Relaxed structures: Cmcm CaTi2O4(001) on Pm-3m SmRh(110)

6 cells of CaTi2O4(001) on 5 of SmRh(110), with [100] along [1-11]; the film is strained by −0.7% and −4.2% in the plane and +2.4% along its normal. The learned potential PET-MAD placed the film on the substrate, for up to three pairs of terminations. DFT then relaxed up to 6 Å on each side of the interface, with the rest of the substrate held and the rest of the film rigid, and the same atoms of each slab alone.

The interface (18 Ca, 72 O, 25 Rh, 25 Sm and 36 Ti atoms), relaxed in r2SCAN+rVV10:
176
Lattice="3.4682 4.9047 0 -10.4045 9.8095 0 0 0 38.4" pbc="T T F"
Sm -3.466 4.905 6.564
Sm 0.002 4.905 6.564
Sm -10.402 9.809 6.564
Sm -6.934 9.809 6.564
Sm -3.466 9.809 6.564
Rh -1.731 2.445 6.801
Rh -5.199 7.35 6.801
Rh -1.731 7.35 6.801
Rh -8.667 12.255 6.801
Rh -5.199 12.255 6.801
Rh -1.734 4.902 8.879
Rh 1.734 4.902 8.879
Rh -8.67 9.807 8.879
Rh -5.202 9.807 8.879
Rh -1.734 9.807 8.879
Sm 0.004 2.451 8.964
Sm -6.932 7.356 8.964
Sm -3.464 7.356 8.964
Sm 0.004 7.356 8.964
Sm -6.932 12.261 8.964
Sm 0 0 11.309
Rh -1.734 2.452 11.309
Rh 1.734 2.452 11.309
Sm -3.468 4.905 11.309
Sm 0 4.905 11.309
Rh -5.202 7.357 11.309
Rh -1.734 7.357 11.309
Sm -6.936 9.809 11.309
Sm -3.468 9.809 11.309
Rh -5.202 12.262 11.309
Sm -3.444 7.373 13.631
Sm -6.981 12.235 13.635
Rh 1.778 4.875 13.698
Rh -5.123 4.959 13.672
Rh -8.66 9.84 13.652
Rh -5.223 9.863 13.718
Rh -1.762 5.037 13.827
Sm -6.916 7.433 13.773
Sm 0.041 7.514 13.81
Sm -0.073 2.461 13.86
Sm -3.354 9.608 16.022
Sm -6.603 14.265 16.041
Sm 0.16 5.101 16.178
Rh -1.35 7.523 16.207
Rh -4.68 12.002 16.187
Rh 1.482 2.641 16.299
Sm -6.945 10.291 16.321
Rh -1.911 3.316 16.361
Sm -3.675 5.606 16.392
Rh -5.629 7.93 16.381
O -3.081 9.437 18.311
O -6.061 13.549 18.28
O -1.84 2.773 18.395
O -0.053 5.317 18.422
O -4.687 6.782 18.354
O -7.607 10.921 18.43
Ti -0.38 7.349 18.546
Ti -7.929 12.895 18.593
Ti -6.748 6.57 18.67
Ti -4.964 8.822 18.675
Ti -1.961 4.797 18.794
Ti -9.641 10.678 18.861
O -3.832 4.285 19.464
O 2.481 5.109 19.53
O -5.013 10.835 19.543
O 0.778 2.758 19.611
O -2.067 6.784 19.557
O -6.739 8.405 19.566
Ti -3.954 6.24 20.034
Ti -2.247 8.789 20.022
Ti -5.188 12.881 19.996
Ti -1.115 2.2 20.105
Ti 0.652 4.74 20.144
Ti -6.85 10.358 20.111
O -5.915 5.873 20.473
O -4.167 8.294 20.454
O -8.805 9.977 20.53
O -7.073 12.394 20.48
O -1.279 4.261 20.565
O 0.433 6.686 20.556
Ca -3.017 3.672 21.936
Ca -1.307 6.173 21.945
Ca -5.888 7.74 21.901
Ca -4.147 10.215 21.895
Ca -8.784 11.863 21.932
Ca -7.029 14.277 21.927
O -0.634 1.853 22.006
O 1.112 4.323 22.015
O -3.551 5.945 21.985
O -1.823 8.443 21.969
O -6.411 10.025 22.001
O -4.707 12.507 21.972
O -1.344 4.28 23.425
O -5.968 5.915 23.425
O 0.39 6.732 23.425
O -4.234 8.367 23.425
O -8.858 10.002 23.425
O -7.124 12.454 23.425
Ti -1.108 2.216 23.838
Ti 0.626 4.668 23.838
Ti -3.998 6.303 23.838
Ti -2.264 8.755 23.838
Ti -6.888 10.39 23.838
Ti -5.154 12.842 23.838
O 0.697 2.725 24.508
O -3.928 4.36 24.508
O 2.431 5.178 24.508
O -2.194 6.813 24.508
O -6.818 8.448 24.508
O -5.084 10.9 24.508
Ti -2.127 4.874 25.188
Ti -6.752 6.509 25.188
Ti -0.393 7.326 25.188
Ti -5.017 8.961 25.188
Ti -9.642 10.596 25.188
Ti -7.908 13.049 25.188
O -1.887 2.809 25.599
O -0.153 5.262 25.599
O -4.778 6.896 25.599
O -3.043 9.349 25.599
O -7.668 10.984 25.599
O -5.934 13.436 25.599
O 0.324 1.133 27.078
Ca -0.217 3.413 27.079
O 2.058 3.586 27.078
Ca -4.842 5.048 27.079
O -2.567 5.221 27.078
Ca 1.517 5.865 27.079
O -7.191 6.856 27.078
Ca -3.108 7.5 27.079
O -0.833 7.673 27.078
Ca -7.732 9.135 27.079
O -5.457 9.308 27.078
Ca -5.998 11.587 27.079
O -1.895 2.825 28.546
O -0.161 5.278 28.546
O -4.785 6.913 28.546
O -3.051 9.365 28.546
O -7.675 11 28.546
O -5.941 13.452 28.546
Ti -2.122 4.875 28.936
Ti -6.746 6.51 28.936
Ti -0.388 7.327 28.936
Ti -5.012 8.962 28.936
Ti -9.637 10.597 28.936
Ti -7.903 13.049 28.936
O 0.687 2.726 29.588
O -3.937 4.361 29.588
O 2.421 5.178 29.588
O -2.203 6.813 29.588
O -6.827 8.448 29.588
O -5.093 10.9 29.588
Ti -1.102 2.19 30.318
Ti 0.632 4.642 30.318
Ti -3.992 6.277 30.318
Ti -2.258 8.73 30.318
Ti -6.883 10.364 30.318
Ti -5.149 12.817 30.318
O -1.352 4.263 30.748
O -5.976 5.898 30.748
O 0.382 6.716 30.748
O -4.242 8.351 30.748
O -8.866 9.985 30.748
O -7.132 12.438 30.748
O -0.598 1.787 32.056
Ca -3.078 3.716 32.098
O 1.137 4.239 32.056
O -3.488 5.874 32.056
Ca -1.344 6.168 32.098
Ca -5.968 7.803 32.098
O -1.754 8.326 32.056
O -6.378 9.961 32.056
Ca -4.234 10.256 32.098
Ca -8.858 11.891 32.098
O -4.644 12.414 32.056
Ca -7.124 14.343 32.098

The strained slab of Cmcm CaTi2O4(001) alone (18 Ca, 72 O and 36 Ti atoms), relaxed in r2SCAN+rVV10:
126
Lattice="3.4682 4.9047 0 -10.4045 9.8095 0 0 0 26.88" pbc="T T F"
O -1.906 2.896 6.53
O -0.172 5.348 6.53
O -4.796 6.983 6.53
O -3.062 9.435 6.53
O -7.686 11.07 6.53
O -5.952 13.523 6.529
Ti -1.954 4.786 7.101
Ti -6.578 6.421 7.101
Ti -0.22 7.239 7.101
Ti -4.845 8.874 7.102
Ti -9.468 10.508 7.101
Ti -7.735 12.961 7.102
O 0.795 2.692 7.664
O -3.829 4.327 7.663
O 2.529 5.145 7.664
O -2.095 6.779 7.664
O -6.72 8.414 7.664
O -4.985 10.867 7.664
Ti -1.042 2.199 8.251
Ti 0.693 4.652 8.251
Ti -3.932 6.286 8.251
Ti -2.198 8.739 8.251
Ti -6.822 10.373 8.251
Ti -5.088 12.826 8.251
O -1.272 4.259 8.78
O -5.896 5.894 8.78
O 0.462 6.711 8.78
O -4.162 8.346 8.78
O -8.786 9.981 8.78
O -7.052 12.434 8.78
O -0.616 1.869 10.178
Ca -2.986 3.688 10.2
O 1.119 4.322 10.178
O -3.506 5.957 10.178
Ca -1.252 6.14 10.199
Ca -5.876 7.775 10.199
O -1.772 8.409 10.178
O -6.396 10.044 10.178
Ca -4.142 10.227 10.199
Ca -8.766 11.862 10.199
O -4.662 12.496 10.178
Ca -7.032 14.315 10.2
O -1.306 4.28 11.642
O -5.93 5.915 11.642
O 0.429 6.732 11.642
O -4.196 8.367 11.642
O -8.82 10.002 11.642
O -7.086 12.454 11.642
Ti -1.069 2.216 12.055
Ti 0.665 4.668 12.055
Ti -3.959 6.303 12.055
Ti -2.225 8.755 12.055
Ti -6.85 10.39 12.055
Ti -5.116 12.842 12.055
O 0.735 2.725 12.725
O -3.889 4.36 12.725
O 2.469 5.178 12.725
O -2.155 6.813 12.725
O -6.78 8.448 12.725
O -5.045 10.9 12.725
Ti -2.089 4.874 13.405
Ti -6.713 6.509 13.405
Ti -0.355 7.326 13.405
Ti -4.979 8.961 13.405
Ti -9.603 10.596 13.405
Ti -7.869 13.049 13.405
O -1.849 2.809 13.816
O -0.115 5.262 13.816
O -4.739 6.896 13.816
O -3.005 9.349 13.816
O -7.629 10.984 13.816
O -5.895 13.436 13.816
O 0.362 1.133 15.295
Ca -0.179 3.413 15.296
O 2.096 3.586 15.295
Ca -4.803 5.048 15.296
O -2.528 5.221 15.295
Ca 1.555 5.865 15.296
O -7.152 6.856 15.295
Ca -3.069 7.5 15.296
O -0.794 7.673 15.295
Ca -7.693 9.135 15.296
O -5.418 9.308 15.295
Ca -5.959 11.587 15.296
O -1.857 2.825 16.763
O -0.122 5.278 16.763
O -4.747 6.913 16.763
O -3.013 9.365 16.763
O -7.637 11 16.763
O -5.903 13.452 16.763
Ti -2.084 4.875 17.153
Ti -6.708 6.51 17.153
Ti -0.35 7.327 17.153
Ti -4.974 8.962 17.153
Ti -9.598 10.597 17.153
Ti -7.864 13.049 17.153
O 0.726 2.726 17.805
O -3.899 4.361 17.805
O 2.46 5.178 17.805
O -2.164 6.813 17.805
O -6.789 8.448 17.805
O -5.055 10.9 17.805
Ti -1.064 2.19 18.535
Ti 0.67 4.642 18.535
Ti -3.954 6.277 18.535
Ti -2.22 8.73 18.535
Ti -6.844 10.364 18.535
Ti -5.11 12.817 18.535
O -1.313 4.263 18.966
O -5.938 5.898 18.966
O 0.421 6.716 18.966
O -4.203 8.351 18.966
O -8.828 9.985 18.966
O -7.094 12.438 18.966
O -0.559 1.787 20.273
Ca -3.04 3.716 20.316
O 1.175 4.239 20.273
O -3.449 5.874 20.273
Ca -1.305 6.168 20.316
Ca -5.93 7.803 20.316
O -1.715 8.326 20.273
O -6.34 9.961 20.273
Ca -4.196 10.256 20.316
Ca -8.82 11.891 20.316
O -4.606 12.414 20.273
Ca -7.086 14.343 20.316

The interface (18 Ca, 72 O, 25 Rh, 25 Sm and 36 Ti atoms), relaxed in r2SCAN+rVV10:
176
Lattice="3.4682 4.9047 0 -10.4045 9.8095 0 0 0 40.32" pbc="T T F"
Sm -3.466 4.905 7.162
Sm 0.002 4.905 7.162
Sm -10.402 9.809 7.162
Sm -6.934 9.809 7.162
Sm -3.466 9.809 7.162
Rh -1.731 2.445 7.399
Rh -5.199 7.35 7.399
Rh -1.731 7.35 7.399
Rh -8.667 12.255 7.399
Rh -5.199 12.255 7.399
Rh -1.734 4.902 9.476
Rh 1.734 4.902 9.476
Rh -8.67 9.807 9.476
Rh -5.202 9.807 9.476
Rh -1.734 9.807 9.476
Sm 0.004 2.451 9.562
Sm -6.932 7.356 9.562
Sm -3.464 7.356 9.562
Sm 0.004 7.356 9.562
Sm -6.932 12.261 9.562
Sm 0 0 11.906
Rh -1.734 2.452 11.906
Rh 1.734 2.452 11.906
Sm -3.468 4.905 11.906
Sm 0 4.905 11.906
Rh -5.202 7.357 11.906
Rh -1.734 7.357 11.906
Sm -6.936 9.809 11.906
Sm -3.468 9.809 11.906
Rh -5.202 12.262 11.906
Sm -0.022 2.564 14.292
Rh 1.712 4.913 14.345
Sm -3.459 7.285 14.258
Rh -8.672 9.856 14.349
Rh -5.185 4.896 14.355
Rh -1.741 4.902 14.422
Sm -0.007 7.333 14.437
Sm -6.983 7.404 14.376
Rh -5.201 9.767 14.375
Sm -6.9 12.2 14.355
Sm -0.039 0.167 16.471
Sm -3.423 9.606 16.541
Rh -5.342 7.393 16.616
Rh -1.915 2.59 16.676
Rh -1.53 7.126 16.698
Rh -8.489 12.239 16.661
Rh -5.209 12.169 16.66
Sm -3.565 5.2 16.941
Sm 0.102 4.528 17.139
Sm -6.984 9.814 17.067
Ca -6.441 7.163 19.342
Ca 0.072 7.803 19.34
Ca -7.405 13.488 19.428
Ca 1.004 1.555 19.508
O 0.563 3.789 19.62
O -3.967 5.178 19.598
O -6.936 9.418 19.588
Ca -4.714 9.603 19.648
Ca -1.81 5.547 19.707
O 2.389 5.917 19.746
O -2.159 7.736 19.79
O -5.137 11.801 19.789
O -1.851 3.58 21.006
O -0.086 6.102 21.035
O -4.751 7.683 20.966
O -9.364 9.353 21.002
O -2.99 10.186 20.981
O -7.647 11.805 20.997
Ti -4.503 5.619 21.314
Ti -1.593 1.523 21.392
Ti 0.15 4.018 21.4
Ti -2.748 8.099 21.407
Ti -7.414 9.739 21.359
Ti -5.64 12.183 21.448
O -2.711 6.164 22.125
O 0.168 2.111 22.162
O 1.885 4.57 22.249
O -7.358 7.86 22.215
O -1.011 8.676 22.239
O -5.611 10.257 22.156
Ti -2.618 4.209 22.776
Ti -0.87 6.707 22.795
Ti -5.504 8.302 22.774
Ti -10.123 9.957 22.785
Ti -3.757 10.787 22.785
Ti -8.397 12.418 22.784
O -0.687 4.65 23.178
O -5.28 6.284 23.16
O 1.061 7.104 23.208
O -3.586 8.739 23.195
O -8.181 10.376 23.171
O -6.471 12.829 23.213
O -0.183 0.494 24.647
Ca -0.724 2.773 24.648
O 1.551 2.946 24.647
O -3.073 4.581 24.647
Ca 1.01 5.225 24.648
Ca -3.614 6.86 24.648
O -1.339 7.033 24.647
Ca -8.238 8.495 24.648
O -5.963 8.668 24.647
Ca -1.88 9.313 24.648
Ca -6.504 10.948 24.648
O -4.229 11.12 24.647
O -0.659 4.622 26.128
O -5.283 6.257 26.128
O 1.075 7.075 26.128
O -3.549 8.71 26.128
O -8.173 10.345 26.128
O -6.439 12.797 26.128
Ti -2.633 4.231 26.54
Ti -0.899 6.684 26.54
Ti -5.524 8.319 26.54
Ti -10.148 9.953 26.54
Ti -3.789 10.771 26.54
Ti -8.414 12.406 26.54
O 0.188 2.085 27.215
O 1.922 4.538 27.215
O -2.702 6.173 27.215
O -7.326 7.807 27.215
O -0.968 8.625 27.215
O -5.592 10.26 27.215
Ti -1.614 1.574 27.889
Ti 0.12 4.026 27.889
Ti -4.504 5.661 27.889
Ti -2.77 8.114 27.889
Ti -7.394 9.748 27.889
Ti -5.66 12.201 27.889
O -1.851 3.641 28.301
O -0.117 6.093 28.301
O -4.741 7.728 28.301
O -9.365 9.363 28.301
O -3.007 10.18 28.301
O -7.631 11.815 28.301
Ca -1.807 5.503 29.737
Ca -6.431 7.138 29.737
Ca -0.073 7.956 29.737
Ca -4.697 9.591 29.737
Ca -9.321 11.226 29.737
Ca -7.587 13.678 29.737
O -1.174 1.233 29.763
O 0.56 3.685 29.763
O -4.064 5.32 29.763
O -2.33 7.773 29.763
O -6.954 9.408 29.763
O -5.22 11.86 29.763
O -1.817 3.616 31.151
O -0.083 6.068 31.151
O -4.708 7.703 31.151
O -9.332 9.338 31.151
O -2.974 10.155 31.151
O -7.598 11.79 31.151
Ti -1.585 1.561 31.695
Ti 0.149 4.013 31.695
Ti -4.475 5.648 31.695
Ti -2.741 8.101 31.695
Ti -7.365 9.736 31.695
Ti -5.631 12.188 31.695
O 0.249 2.055 32.275
O 1.983 4.507 32.275
O -2.642 6.142 32.275
O -7.266 7.777 32.275
O -0.907 8.594 32.275
O -5.532 10.229 32.275
Ti -2.506 4.152 32.797
Ti -0.772 6.604 32.797
Ti -5.396 8.239 32.797
Ti -10.02 9.874 32.797
Ti -3.662 10.692 32.797
Ti -8.286 12.327 32.797
O -0.718 4.707 33.379
O -5.343 6.342 33.379
O 1.016 7.159 33.379
O -3.608 8.794 33.379
O -8.233 10.429 33.379
O -6.499 12.882 33.379

The strained slab of Cmcm CaTi2O4(001) alone (18 Ca, 72 O and 36 Ti atoms), relaxed in r2SCAN+rVV10:
126
Lattice="3.4682 4.9047 0 -10.4045 9.8095 0 0 0 26.88" pbc="T T F"
Ca -1.797 5.513 6.486
Ca -6.421 7.147 6.486
Ca -0.063 7.965 6.486
Ca -4.687 9.6 6.486
Ca -9.311 11.235 6.486
Ca -7.577 13.687 6.486
O -1.059 1.138 6.629
O 0.675 3.59 6.629
O -3.949 5.225 6.629
O -2.215 7.677 6.629
O -6.839 9.312 6.629
O -5.105 11.764 6.629
O -1.839 3.627 7.902
O -0.105 6.08 7.902
O -4.729 7.714 7.902
O -9.353 9.349 7.902
O -2.995 10.167 7.902
O -7.619 11.802 7.902
Ti -1.59 1.549 8.335
Ti 0.144 4.001 8.335
Ti -4.481 5.636 8.335
Ti -2.746 8.088 8.335
Ti -7.371 9.723 8.335
Ti -5.637 12.176 8.335
O 0.18 2.105 9.112
O 1.914 4.557 9.112
O -2.711 6.192 9.112
O -7.335 7.827 9.112
O -0.977 8.645 9.112
O -5.601 10.28 9.112
Ti -2.607 4.241 9.722
Ti -0.872 6.694 9.722
Ti -5.497 8.329 9.722
Ti -10.121 9.963 9.722
Ti -3.763 10.781 9.722
Ti -8.387 12.416 9.722
O -0.664 4.65 10.113
O -5.288 6.285 10.113
O 1.07 7.103 10.113
O -3.554 8.738 10.113
O -8.178 10.373 10.113
O -6.444 12.825 10.113
O -0.172 0.495 11.583
Ca -0.713 2.775 11.584
O 1.562 2.948 11.583
O -3.062 4.583 11.583
Ca 1.021 5.227 11.584
Ca -3.603 6.862 11.584
O -1.328 7.035 11.583
Ca -8.227 8.497 11.584
O -5.952 8.67 11.583
Ca -1.869 9.314 11.584
Ca -6.493 10.949 11.584
O -4.218 11.122 11.583
O -0.648 4.624 13.065
O -5.272 6.259 13.065
O 1.086 7.077 13.065
O -3.538 8.711 13.065
O -8.162 10.346 13.065
O -6.428 12.799 13.065
Ti -2.623 4.233 13.476
Ti -0.889 6.685 13.476
Ti -5.513 8.32 13.476
Ti -10.137 9.955 13.476
Ti -3.779 10.773 13.476
Ti -8.403 12.407 13.476
O 0.199 2.087 14.151
O 1.933 4.539 14.151
O -2.691 6.174 14.151
O -7.316 7.809 14.151
O -0.957 8.627 14.151
O -5.581 10.261 14.151
Ti -1.603 1.576 14.825
Ti 0.131 4.028 14.825
Ti -4.493 5.663 14.825
Ti -2.759 8.115 14.825
Ti -7.383 9.75 14.825
Ti -5.649 12.203 14.825
O -1.84 3.642 15.237
O -0.106 6.095 15.237
O -4.73 7.73 15.237
O -9.354 9.364 15.237
O -2.996 10.182 15.237
O -7.62 11.817 15.237
O -1.163 1.235 16.699
O 0.571 3.687 16.699
O -4.053 5.322 16.699
Ca -1.796 5.505 16.673
Ca -6.421 7.14 16.673
O -2.319 7.774 16.699
Ca -0.062 7.957 16.673
O -6.943 9.409 16.699
Ca -4.687 9.592 16.673
Ca -9.311 11.227 16.673
O -5.209 11.862 16.699
Ca -7.577 13.68 16.673
O -1.807 3.617 18.087
O -0.073 6.07 18.087
O -4.697 7.705 18.087
O -9.321 9.34 18.087
O -2.963 10.157 18.087
O -7.587 11.792 18.087
Ti -1.574 1.563 18.631
Ti 0.16 4.015 18.631
Ti -4.465 5.65 18.631
Ti -2.731 8.102 18.631
Ti -7.355 9.737 18.631
Ti -5.621 12.19 18.631
O 0.259 2.056 19.211
O 1.993 4.509 19.211
O -2.631 6.144 19.211
O -7.255 7.779 19.211
O -0.897 8.596 19.211
O -5.521 10.231 19.211
Ti -2.495 4.154 19.733
Ti -0.761 6.606 19.733
Ti -5.385 8.241 19.733
Ti -10.009 9.876 19.733
Ti -3.651 10.694 19.733
Ti -8.275 12.328 19.733
O -0.708 4.709 20.316
O -5.332 6.344 20.316
O 1.026 7.161 20.316
O -3.598 8.796 20.316
O -8.222 10.431 20.316
O -6.488 12.883 20.316
